Relaxed structures from a DFT study of AsH3 adsorbed on TiN(111), with a full layer of NH in the places of the next N

They can include metastable forms and reference structures, such as a clean host or a free molecule. Learned potentials proposed many of the starting structures, and made any amorphous part.

A slab (AsH15N48O12Ti48), relaxed in r2SCAN+rVV10 with the first 48 atoms held:
124
Lattice="10.3475 0 0 -5.1737 8.9612 0 0 0 27" pbc="T T F"
O 1.725 0 5
O 6.898 0 5
O -0.862 1.494 5
O 4.311 1.494 5
O 1.725 2.987 5
O 6.898 2.987 5
O -0.862 4.481 5
O 4.311 4.481 5
O -3.449 5.974 5
O 1.725 5.974 5
O -0.862 7.468 5
O 4.311 7.468 5
Ti 3.449 0 5.95
Ti 8.623 0 5.95
Ti 0.862 1.494 5.95
Ti 6.036 1.494 5.95
Ti -1.725 2.987 5.95
Ti 3.449 2.987 5.95
Ti 0.862 4.481 5.95
Ti 6.036 4.481 5.95
Ti -1.725 5.974 5.95
Ti 3.449 5.974 5.95
Ti -4.311 7.468 5.95
Ti 0.862 7.468 5.95
N 0 0 7.17
N 5.174 0 7.17
N 2.587 1.494 7.17
N 7.761 1.494 7.17
N 0 2.987 7.17
N 5.174 2.987 7.17
N -2.587 4.481 7.17
N 2.587 4.481 7.17
N 0 5.974 7.17
N 5.174 5.974 7.17
N -2.587 7.468 7.17
N 2.587 7.468 7.17
Ti 1.725 0 8.389
Ti 6.898 0 8.389
Ti -0.862 1.494 8.389
Ti 4.311 1.494 8.389
Ti 1.725 2.987 8.389
Ti 6.898 2.987 8.389
Ti -0.862 4.481 8.389
Ti 4.311 4.481 8.389
Ti -3.449 5.974 8.389
Ti 1.725 5.974 8.389
Ti -0.862 7.468 8.389
Ti 4.311 7.468 8.389
N 3.449 0 9.611
N 8.623 0 9.611
N 0.862 1.493 9.611
N 6.036 1.493 9.611
N -1.724 2.987 9.61
N 3.449 2.987 9.61
N 0.862 4.481 9.61
N 6.036 4.481 9.611
N -1.725 5.975 9.611
N 3.449 5.975 9.611
N -4.311 7.468 9.611
N 0.862 7.468 9.611
Ti 0.001 0 10.837
Ti 5.174 0.001 10.835
Ti 2.588 1.495 10.835
Ti 7.761 1.495 10.835
Ti 0 2.989 10.834
Ti 5.174 2.987 10.833
Ti -2.586 4.481 10.834
Ti 2.587 4.48 10.834
Ti 0 5.975 10.835
Ti 5.174 5.976 10.836
Ti -2.586 7.469 10.836
Ti 2.588 7.469 10.837
N 4.311 4.48 12.049
N 1.725 -0.001 12.052
N 6.899 0.001 12.052
N -0.863 1.494 12.05
N 4.311 1.494 12.052
N 1.725 2.989 12.05
N 6.899 2.987 12.05
N -0.862 4.481 12.052
N -3.449 5.975 12.051
N 1.725 5.974 12.051
N -0.862 7.468 12.052
N 4.312 7.468 12.055
Ti 3.449 0.004 13.286
Ti 8.623 0.003 13.289
Ti 0.867 1.501 13.277
Ti 6.038 1.496 13.284
Ti -1.72 2.99 13.285
Ti 3.453 2.992 13.284
Ti 0.866 4.485 13.285
Ti 6.041 4.482 13.279
Ti -1.723 5.976 13.284
Ti 3.452 5.979 13.283
Ti -4.312 7.471 13.293
Ti 0.861 7.472 13.284
N 0.002 0.004 14.352
N 5.174 0.001 14.357
N 2.587 1.496 14.355
N 7.762 1.494 14.358
N 0.001 2.987 14.356
N 5.175 2.989 14.355
N -2.586 4.481 14.355
N 2.589 4.482 14.357
N 0.001 5.975 14.356
N 5.175 5.972 14.352
N -2.587 7.468 14.359
N 2.585 7.467 14.355
H 0.01 0.054 15.363
H 2.582 1.495 15.37
H 7.752 1.494 15.373
H -0.003 2.978 15.37
H 5.17 2.981 15.37
H 2.59 4.474 15.371
H 7.752 4.468 15.37
H 5.166 5.906 15.365
H -0.006 5.964 15.371
H 2.563 7.44 15.368
H -2.587 7.451 15.373
H -0.004 8.954 15.371
H -4.319 8.157 17.316
H 3.863 8.382 17.27
As 4.837 7.32 17.745
H 4.87 7.905 19.146

A slab (AsH15N48O12Ti48), relaxed in r2SCAN+rVV10 with the first 48 atoms held:
124
Lattice="10.3475 0 0 -5.1737 8.9612 0 0 0 27" pbc="T T F"
O 1.725 0 5
O 6.898 0 5
O -0.862 1.494 5
O 4.311 1.494 5
O 1.725 2.987 5
O 6.898 2.987 5
O -0.862 4.481 5
O 4.311 4.481 5
O -3.449 5.974 5
O 1.725 5.974 5
O -0.862 7.468 5
O 4.311 7.468 5
Ti 3.449 0 5.95
Ti 8.623 0 5.95
Ti 0.862 1.494 5.95
Ti 6.036 1.494 5.95
Ti -1.725 2.987 5.95
Ti 3.449 2.987 5.95
Ti 0.862 4.481 5.95
Ti 6.036 4.481 5.95
Ti -1.725 5.974 5.95
Ti 3.449 5.974 5.95
Ti -4.311 7.468 5.95
Ti 0.862 7.468 5.95
N 0 0 7.17
N 5.174 0 7.17
N 2.587 1.494 7.17
N 7.761 1.494 7.17
N 0 2.987 7.17
N 5.174 2.987 7.17
N -2.587 4.481 7.17
N 2.587 4.481 7.17
N 0 5.974 7.17
N 5.174 5.974 7.17
N -2.587 7.468 7.17
N 2.587 7.468 7.17
Ti 1.725 0 8.389
Ti 6.898 0 8.389
Ti -0.862 1.494 8.389
Ti 4.311 1.494 8.389
Ti 1.725 2.987 8.389
Ti 6.898 2.987 8.389
Ti -0.862 4.481 8.389
Ti 4.311 4.481 8.389
Ti -3.449 5.974 8.389
Ti 1.725 5.974 8.389
Ti -0.862 7.468 8.389
Ti 4.311 7.468 8.389
N 3.449 0 9.611
N 8.623 0 9.611
N 0.862 1.493 9.611
N 6.036 1.493 9.61
N -1.725 2.987 9.61
N 3.449 2.987 9.61
N 0.862 4.481 9.61
N 6.036 4.481 9.611
N -1.725 5.975 9.611
N 3.449 5.975 9.611
N -4.311 7.468 9.611
N 0.862 7.468 9.611
Ti 0 0 10.836
Ti 5.175 0 10.835
Ti 2.587 1.494 10.835
Ti 7.761 1.495 10.834
Ti 0 2.989 10.834
Ti 5.173 2.987 10.833
Ti -2.586 4.48 10.834
Ti 2.587 4.48 10.834
Ti 0.001 5.975 10.835
Ti 5.174 5.976 10.836
Ti -2.587 7.469 10.836
Ti 2.587 7.469 10.836
N -0.863 1.495 12.05
N 4.311 4.48 12.05
N 6.898 0 12.052
N 4.312 1.494 12.052
N 1.725 2.988 12.05
N 6.899 2.986 12.05
N -0.862 4.481 12.051
N -3.449 5.976 12.052
N 1.725 5.974 12.051
N -0.862 7.468 12.052
N 4.313 7.468 12.055
N -3.449 8.96 12.053
Ti 3.45 0.005 13.285
Ti 8.623 0.002 13.285
Ti 0.867 1.5 13.277
Ti 6.038 1.496 13.284
Ti -1.721 2.989 13.285
Ti 3.453 2.992 13.285
Ti 0.865 4.484 13.284
Ti 6.04 4.482 13.278
Ti -1.723 5.976 13.283
Ti 3.45 5.978 13.284
Ti -4.312 7.471 13.296
Ti 0.862 7.471 13.286
N 0 0.003 14.354
N 5.174 0 14.357
N 2.587 1.495 14.355
N 7.762 1.494 14.358
N 0.001 2.986 14.356
N 5.175 2.989 14.355
N -2.586 4.48 14.354
N 2.588 4.481 14.357
N 0 5.974 14.356
N 5.174 5.972 14.352
N -2.586 7.468 14.357
N 2.585 7.468 14.357
H -0.008 0.064 15.365
H 2.58 1.493 15.369
H 7.753 1.488 15.373
H -0.003 2.978 15.37
H 5.171 2.983 15.37
H 2.586 4.474 15.372
H 7.751 4.47 15.369
H 5.174 5.909 15.365
H -0.006 5.96 15.37
H -2.582 7.452 15.372
H 2.575 7.454 15.371
H -0.006 8.954 15.371
H -3.957 8.117 17.297
H 4.239 8.431 17.455
As 5.202 7.302 17.771
H 5.377 7.787 19.201

A slab (AsH15N48O12Ti48), relaxed in rev-vdW-DF2 with the first 48 atoms held:
124
Lattice="10.362 0 0 -5.181 8.9737 0 0 0 27.0378" pbc="T T F"
O 1.727 0 5.007
O 6.908 0 5.007
O -0.863 1.496 5.007
O 4.317 1.496 5.007
O 1.727 2.991 5.007
O 6.908 2.991 5.007
O -0.863 4.487 5.007
O 4.317 4.487 5.007
O -3.454 5.982 5.007
O 1.727 5.982 5.007
O -0.863 7.479 5.007
O 4.317 7.479 5.007
Ti 3.454 0 5.958
Ti 8.635 0 5.958
Ti 0.863 1.496 5.958
Ti 6.045 1.496 5.958
Ti -1.727 2.991 5.958
Ti 3.454 2.991 5.958
Ti 0.863 4.487 5.958
Ti 6.045 4.487 5.958
Ti -1.727 5.982 5.958
Ti 3.454 5.982 5.958
Ti -4.317 7.479 5.958
Ti 0.863 7.479 5.958
N 0 0 7.18
N 5.181 0 7.18
N 2.591 1.496 7.18
N 7.772 1.496 7.18
N 0 2.991 7.18
N 5.181 2.991 7.18
N -2.591 4.487 7.18
N 2.591 4.487 7.18
N 0 5.982 7.18
N 5.181 5.982 7.18
N -2.591 7.479 7.18
N 2.591 7.479 7.18
Ti 1.727 0 8.401
Ti 6.908 0 8.401
Ti -0.863 1.496 8.401
Ti 4.317 1.496 8.401
Ti 1.727 2.991 8.401
Ti 6.908 2.991 8.401
Ti -0.863 4.487 8.401
Ti 4.317 4.487 8.401
Ti -3.454 5.982 8.401
Ti 1.727 5.982 8.401
Ti -0.863 7.479 8.401
Ti 4.317 7.479 8.401
N 3.454 0.001 9.624
N 8.635 0.001 9.624
N 0.864 1.496 9.624
N 6.044 1.496 9.623
N -1.726 2.992 9.624
N 3.454 2.992 9.624
N 0.864 4.487 9.624
N 6.045 4.488 9.624
N -1.727 5.983 9.624
N 3.454 5.983 9.624
N -4.317 7.479 9.624
N 0.863 7.479 9.623
Ti 5.183 0.002 10.85
Ti 7.771 1.498 10.85
Ti 5.182 2.993 10.85
Ti 0.001 5.984 10.85
Ti 2.59 7.479 10.85
Ti 0.001 0.002 10.852
Ti 2.591 1.497 10.852
Ti 0 2.993 10.851
Ti -2.589 4.488 10.85
Ti 2.592 4.489 10.851
Ti 5.181 5.984 10.851
Ti -2.59 7.48 10.852
N 1.727 0.001 12.07
N 6.907 0.001 12.067
N -0.863 1.497 12.067
N 4.319 1.497 12.066
N 1.727 2.992 12.068
N 6.908 2.992 12.068
N -0.863 4.487 12.067
N 4.318 4.488 12.067
N -3.454 5.983 12.068
N 1.727 5.983 12.068
N -0.862 7.479 12.066
N 4.318 7.478 12.067
Ti 3.455 0.003 13.298
Ti 8.633 0.003 13.292
Ti 0.867 1.498 13.306
Ti 6.044 1.499 13.3
Ti -1.725 2.992 13.3
Ti 3.457 2.998 13.296
Ti 0.866 4.489 13.3
Ti 6.047 4.491 13.3
Ti -1.724 5.982 13.296
Ti 3.456 5.988 13.3
Ti -4.314 7.482 13.305
Ti 0.863 7.481 13.3
N 5.18 0.001 14.383
N 10.36 0.001 14.378
N 2.593 1.498 14.378
N 7.772 1.495 14.381
N 0 2.991 14.384
N 5.181 2.992 14.382
N -2.59 4.487 14.382
N 2.591 4.488 14.382
N 0 5.983 14.382
N 5.181 5.984 14.384
N -2.588 7.477 14.379
N 2.591 7.48 14.381
H 2.631 1.507 15.401
H 7.763 1.484 15.405
H -0.006 2.99 15.408
H 5.177 2.984 15.406
H 2.589 4.482 15.405
H 7.769 4.478 15.405
H -0.004 5.976 15.406
H 5.175 5.971 15.408
H -2.559 7.453 15.402
H 2.583 7.476 15.405
H -0.014 8.968 15.407
H 5.117 8.964 15.398
H 0.714 1.119 17.38
H -4.318 7.902 17.363
As 1.777 0.087 17.782
H 1.245 0.041 19.222

A slab (AsH15N48O12Ti48), relaxed in vdW-DF2 with the first 48 atoms held:
124
Lattice="10.6041 0 0 -5.3021 9.1834 0 0 0 27.6696" pbc="T T F"
O 1.768 0 5.124
O 7.069 0 5.124
O -0.883 1.531 5.124
O 4.418 1.531 5.124
O 1.768 3.061 5.124
O 7.069 3.061 5.124
O -0.883 4.592 5.124
O 4.418 4.592 5.124
O -3.535 6.122 5.124
O 1.768 6.122 5.124
O -0.883 7.653 5.124
O 4.418 7.653 5.124
Ti 3.534 0 6.098
Ti 8.837 0 6.098
Ti 0.883 1.531 6.098
Ti 6.186 1.531 6.098
Ti -1.768 3.061 6.098
Ti 3.534 3.061 6.098
Ti 0.883 4.592 6.098
Ti 6.186 4.592 6.098
Ti -1.768 6.122 6.098
Ti 3.534 6.122 6.098
Ti -4.418 7.653 6.098
Ti 0.883 7.653 6.098
N 0 0 7.348
N 5.302 0 7.348
N 2.651 1.531 7.348
N 7.953 1.531 7.348
N 0 3.061 7.348
N 5.302 3.061 7.348
N -2.651 4.592 7.348
N 2.651 4.592 7.348
N 0 6.122 7.348
N 5.302 6.122 7.348
N -2.651 7.653 7.348
N 2.651 7.653 7.348
Ti 1.768 0 8.597
Ti 7.069 0 8.597
Ti -0.883 1.531 8.597
Ti 4.418 1.531 8.597
Ti 1.768 3.061 8.597
Ti 7.069 3.061 8.597
Ti -0.883 4.592 8.597
Ti 4.418 4.592 8.597
Ti -3.535 6.122 8.597
Ti 1.768 6.122 8.597
Ti -0.883 7.653 8.597
Ti 4.418 7.653 8.597
N 3.535 0 9.848
N 8.837 0.001 9.847
N 0.884 1.531 9.848
N 6.186 1.531 9.847
N -1.767 3.062 9.848
N 3.535 3.062 9.848
N 0.884 4.592 9.848
N 6.186 4.592 9.847
N -1.767 6.123 9.848
N 3.535 6.123 9.847
N -4.418 7.653 9.848
N 0.884 7.653 9.847
Ti 0.001 0.002 11.104
Ti 5.304 0.002 11.103
Ti 2.651 1.532 11.104
Ti 7.953 1.532 11.102
Ti 0 3.063 11.104
Ti 5.304 3.063 11.101
Ti -2.65 4.593 11.103
Ti 2.652 4.594 11.102
Ti 0 6.124 11.103
Ti 5.302 6.123 11.103
Ti -2.65 7.654 11.104
Ti 2.651 7.653 11.102
N 1.767 0.001 12.349
N 7.069 0 12.345
N -0.883 1.532 12.346
N 4.42 1.531 12.344
N 1.767 3.062 12.346
N 7.069 3.062 12.346
N -0.883 4.592 12.347
N 4.419 4.593 12.345
N -3.535 6.122 12.346
N 1.767 6.123 12.347
N -0.883 7.653 12.346
N 4.418 7.652 12.345
Ti 3.536 0.002 13.615
Ti 8.835 0.004 13.608
Ti 0.887 1.532 13.622
Ti 6.185 1.535 13.616
Ti -1.766 3.062 13.615
Ti 3.538 3.068 13.608
Ti 0.887 4.594 13.616
Ti 6.188 4.596 13.615
Ti -1.764 6.122 13.613
Ti 3.536 6.128 13.616
Ti -4.416 7.657 13.616
Ti 0.884 7.656 13.615
N 5.301 0.001 14.696
N 10.601 -0.001 14.691
N 2.653 1.533 14.691
N 7.953 1.53 14.694
N 0.001 3.06 14.698
N 5.301 3.062 14.694
N -2.651 4.592 14.695
N 2.652 4.592 14.694
N 0 6.122 14.695
N 5.302 6.124 14.697
N -2.65 7.651 14.693
N 2.651 7.654 14.694
H 7.949 1.522 15.714
H 2.696 1.557 15.709
H -0.006 3.058 15.718
H 5.296 3.058 15.714
H 2.654 4.586 15.714
H 7.95 4.585 15.715
H -0.002 6.117 15.715
H 5.299 6.119 15.716
H -2.646 7.629 15.712
H 2.649 7.653 15.714
H -0.004 9.182 15.716
H 5.254 9.168 15.708
H -3.94 8.239 17.746
H 0.446 1.067 17.794
As 1.797 0.457 18.215
H 1.288 0.192 19.646

A slab (H12N48O12Ti48), relaxed in rev-vdW-DF2 with the first 48 atoms held:
120
Lattice="10.362 0 0 -5.181 8.9737 0 0 0 27.0378" pbc="T T F"
O 1.727 0 5.007
O 6.908 0 5.007
O -0.863 1.496 5.007
O 4.317 1.496 5.007
O 1.727 2.991 5.007
O 6.908 2.991 5.007
O -0.863 4.487 5.007
O 4.317 4.487 5.007
O -3.454 5.982 5.007
O 1.727 5.982 5.007
O -0.863 7.479 5.007
O 4.317 7.479 5.007
Ti 3.454 0 5.958
Ti 8.635 0 5.958
Ti 0.863 1.496 5.958
Ti 6.045 1.496 5.958
Ti -1.727 2.991 5.958
Ti 3.454 2.991 5.958
Ti 0.863 4.487 5.958
Ti 6.045 4.487 5.958
Ti -1.727 5.982 5.958
Ti 3.454 5.982 5.958
Ti -4.317 7.479 5.958
Ti 0.863 7.479 5.958
N 0 0 7.18
N 5.181 0 7.18
N 2.591 1.496 7.18
N 7.772 1.496 7.18
N 0 2.991 7.18
N 5.181 2.991 7.18
N -2.591 4.487 7.18
N 2.591 4.487 7.18
N 0 5.982 7.18
N 5.181 5.982 7.18
N -2.591 7.479 7.18
N 2.591 7.479 7.18
Ti 1.727 0 8.401
Ti 6.908 0 8.401
Ti -0.863 1.496 8.401
Ti 4.317 1.496 8.401
Ti 1.727 2.991 8.401
Ti 6.908 2.991 8.401
Ti -0.863 4.487 8.401
Ti 4.317 4.487 8.401
Ti -3.454 5.982 8.401
Ti 1.727 5.982 8.401
Ti -0.863 7.479 8.401
Ti 4.317 7.479 8.401
N 3.454 0.001 9.624
N 8.635 0.001 9.624
N 0.864 1.496 9.624
N 6.045 1.496 9.624
N -1.727 2.992 9.624
N 3.454 2.992 9.624
N 0.864 4.487 9.624
N 6.045 4.487 9.624
N -1.727 5.983 9.624
N 3.454 5.983 9.624
N -4.317 7.479 9.624
N 0.864 7.479 9.624
Ti 0.001 0.002 10.851
Ti 5.182 0.002 10.851
Ti 2.591 1.497 10.851
Ti 7.773 1.497 10.851
Ti 0.001 2.993 10.851
Ti 5.182 2.993 10.851
Ti -2.59 4.488 10.851
Ti 2.591 4.489 10.851
Ti 0.001 5.984 10.851
Ti 5.182 5.984 10.851
Ti -2.59 7.48 10.852
Ti 2.591 7.48 10.851
N 1.727 0.001 12.068
N 6.908 0.001 12.068
N -0.863 1.496 12.068
N 4.318 1.497 12.068
N 1.727 2.992 12.068
N 6.908 2.992 12.068
N -0.863 4.488 12.068
N 4.318 4.488 12.068
N -3.454 5.983 12.068
N 1.727 5.983 12.068
N -0.863 7.479 12.068
N 4.318 7.479 12.068
Ti 3.456 0.003 13.3
Ti 8.637 0.003 13.3
Ti 0.865 1.499 13.3
Ti 6.046 1.499 13.3
Ti -1.725 2.995 13.3
Ti 3.456 2.995 13.3
Ti 0.865 4.49 13.3
Ti 6.046 4.49 13.3
Ti -1.725 5.986 13.3
Ti 3.456 5.986 13.3
Ti -4.316 7.481 13.3
Ti 0.865 7.481 13.3
N 0 0.001 14.382
N 5.181 0.001 14.382
N 2.591 1.497 14.382
N 7.772 1.497 14.382
N 0.001 2.993 14.382
N 5.181 2.993 14.382
N -2.59 4.488 14.382
N 2.591 4.488 14.382
N 0.001 5.984 14.382
N 5.181 5.984 14.382
N -2.59 7.479 14.382
N 2.591 7.479 14.382
H 2.587 1.49 15.406
H 7.768 1.49 15.406
H -0.004 2.985 15.406
H 5.177 2.986 15.406
H 2.587 4.481 15.406
H 7.768 4.48 15.406
H -0.003 5.976 15.406
H 5.177 5.976 15.406
H -2.595 7.472 15.406
H 2.587 7.472 15.406
H -0.003 8.968 15.406
H 5.177 8.967 15.406

A slab (H12N48O12Ti48), relaxed in vdW-DF2 with the first 48 atoms held:
120
Lattice="10.6041 0 0 -5.3021 9.1834 0 0 0 27.6696" pbc="T T F"
O 1.768 0 5.124
O 7.069 0 5.124
O -0.883 1.531 5.124
O 4.418 1.531 5.124
O 1.768 3.061 5.124
O 7.069 3.061 5.124
O -0.883 4.592 5.124
O 4.418 4.592 5.124
O -3.535 6.122 5.124
O 1.768 6.122 5.124
O -0.883 7.653 5.124
O 4.418 7.653 5.124
Ti 3.534 0 6.098
Ti 8.837 0 6.098
Ti 0.883 1.531 6.098
Ti 6.186 1.531 6.098
Ti -1.768 3.061 6.098
Ti 3.534 3.061 6.098
Ti 0.883 4.592 6.098
Ti 6.186 4.592 6.098
Ti -1.768 6.122 6.098
Ti 3.534 6.122 6.098
Ti -4.418 7.653 6.098
Ti 0.883 7.653 6.098
N 0 0 7.348
N 5.302 0 7.348
N 2.651 1.531 7.348
N 7.953 1.531 7.348
N 0 3.061 7.348
N 5.302 3.061 7.348
N -2.651 4.592 7.348
N 2.651 4.592 7.348
N 0 6.122 7.348
N 5.302 6.122 7.348
N -2.651 7.653 7.348
N 2.651 7.653 7.348
Ti 1.768 0 8.597
Ti 7.069 0 8.597
Ti -0.883 1.531 8.597
Ti 4.418 1.531 8.597
Ti 1.768 3.061 8.597
Ti 7.069 3.061 8.597
Ti -0.883 4.592 8.597
Ti 4.418 4.592 8.597
Ti -3.535 6.122 8.597
Ti 1.768 6.122 8.597
Ti -0.883 7.653 8.597
Ti 4.418 7.653 8.597
N 3.535 0 9.848
N 8.837 0.001 9.848
N 0.884 1.531 9.848
N 6.186 1.531 9.848
N -1.767 3.062 9.848
N 3.535 3.062 9.848
N 0.884 4.592 9.848
N 6.186 4.592 9.848
N -1.767 6.123 9.848
N 3.535 6.123 9.848
N -4.418 7.653 9.848
N 0.884 7.653 9.848
Ti 0.001 0.001 11.104
Ti 5.303 0.001 11.104
Ti 2.651 1.532 11.104
Ti 7.954 1.532 11.104
Ti 0 3.062 11.104
Ti 5.303 3.062 11.104
Ti -2.65 4.593 11.104
Ti 2.652 4.593 11.104
Ti 0 6.124 11.104
Ti 5.303 6.124 11.104
Ti -2.65 7.654 11.104
Ti 2.652 7.654 11.104
N 1.767 0 12.347
N 7.069 0 12.347
N -0.884 1.531 12.347
N 4.418 1.531 12.347
N 1.767 3.062 12.347
N 7.069 3.061 12.347
N -0.884 4.592 12.347
N 4.418 4.592 12.347
N -3.535 6.123 12.347
N 1.767 6.123 12.347
N -0.884 7.653 12.347
N 4.418 7.653 12.347
Ti 3.536 0.003 13.616
Ti 8.838 0.003 13.616
Ti 0.885 1.534 13.616
Ti 6.187 1.534 13.616
Ti -1.766 3.064 13.616
Ti 3.536 3.064 13.616
Ti 0.885 4.595 13.616
Ti 6.187 4.595 13.616
Ti -1.766 6.125 13.616
Ti 3.536 6.125 13.616
Ti -4.417 7.656 13.616
Ti 0.885 7.656 13.616
N 0 0.001 14.696
N 5.302 0.001 14.696
N 2.651 1.531 14.696
N 7.953 1.531 14.696
N 0 3.062 14.696
N 5.302 3.062 14.696
N -2.651 4.592 14.696
N 2.651 4.592 14.696
N 0 6.123 14.696
N 5.302 6.123 14.696
N -2.651 7.653 14.696
N 2.651 7.653 14.696
H 2.648 1.526 15.715
H 7.951 1.526 15.715
H -0.003 3.057 15.715
H 5.3 3.057 15.715
H 2.648 4.587 15.715
H 7.95 4.587 15.715
H -0.002 6.118 15.715
H 5.299 6.118 15.715
H -2.654 7.648 15.715
H 2.648 7.649 15.715
H -0.002 9.179 15.715
H 5.299 9.179 15.715
